Crystal record: RbCuMgS2 (Cmme)

This crystal was modelled from RbAgZnS2 (Cmme; itself a constructed crystal) by replacing Ag by Cu, then replacing Zn by Mg.

PBEsol: plane-wave DFT (GPAW), gave the structure
HSE06: hybrid DFT (VASP), relaxed for itself
PET-OMAD-S: machine-learned potential, relaxed for itself
r2SCAN: meta-GGA DFT (VASP), relaxed for itself

Computing times, on virtual CPUs of a shared Intel Xeon server
Method | k-points | One run
PBEsol (GPAW) | 5×5×5 | 95 s on 8 CPUs
r2SCAN (VASP) | 5×5×5 | not given
TM (VASP) | 5×5×5 | not given
DD-r2SCANH (VASP) | 3×3×3 | not given
HSE06 (VASP) | 3×3×3 | not given
PET-OMAD-S | n/a | under 1 s on 1 CPU
One run is the wall time to compute the 10-atom cell from scratch, at fixed geometry with those k-points, plus any analysis of its bands, orbitals and charges, which differs between methods. One run of DD-r2SCANH (VASP) leaves out the run for its permittivity. Semilocal runs correct the energies, forces and stresses of HSE06 (VASP) for a coarse k-mesh, and a single run's time leaves them out.

The formation energy's elemental references include the S8 molecule. The HSE06 k-mesh is coarse, which can put its gap about 0.05 eV off.

The crystal is orthorhombic (Cmme). Its primitive cell in extended XYZ format, in Å:
10
Lattice="3.0879 -6.8668 0 3.0879 6.8668 0 0 0 5.5577" pbc="T T T"
S 3.088 1.484 4.011
S 3.088 -1.484 1.546
S 3.088 5.383 4.011
S 3.088 -5.383 1.546
Mg 4.632 0 2.779
Mg 1.544 0 2.779
Rb 3.088 3.433 1.29
Rb 3.088 -3.433 4.268
Cu 3.088 0 0
Cu 0 0 0

Band gap (eV): PBEsol gives 2.19, HSE06 gives 3.55, r2SCAN gives 2.61
Formation energy (eV/atom): PBEsol gives −1.025, HSE06 gives −1.149, PET-OMAD-S gives −1.021, r2SCAN gives −1.204
Volume per atom (Å³): PBEsol gives 23.57, HSE06 gives 24.80, PET-OMAD-S gives 23.56, r2SCAN gives 24.29
Bulk modulus (GPa): PBEsol gives 26, PET-OMAD-S gives 24, r2SCAN gives 26
Harmonic-mean electron mass (m_e): r2SCAN gives 0.424
Shear modulus (GPa): PBEsol gives 10, PET-OMAD-S gives 9, r2SCAN gives 11
Debye temperature from elasticity (K): PBEsol gives 200, PET-OMAD-S gives 191, r2SCAN gives 207

In PBEsol the gap is direct; the valence edge is mainly Cu d.

At 0 K, PBEsol in the program VASP finds a vibration that is very soft or unstable.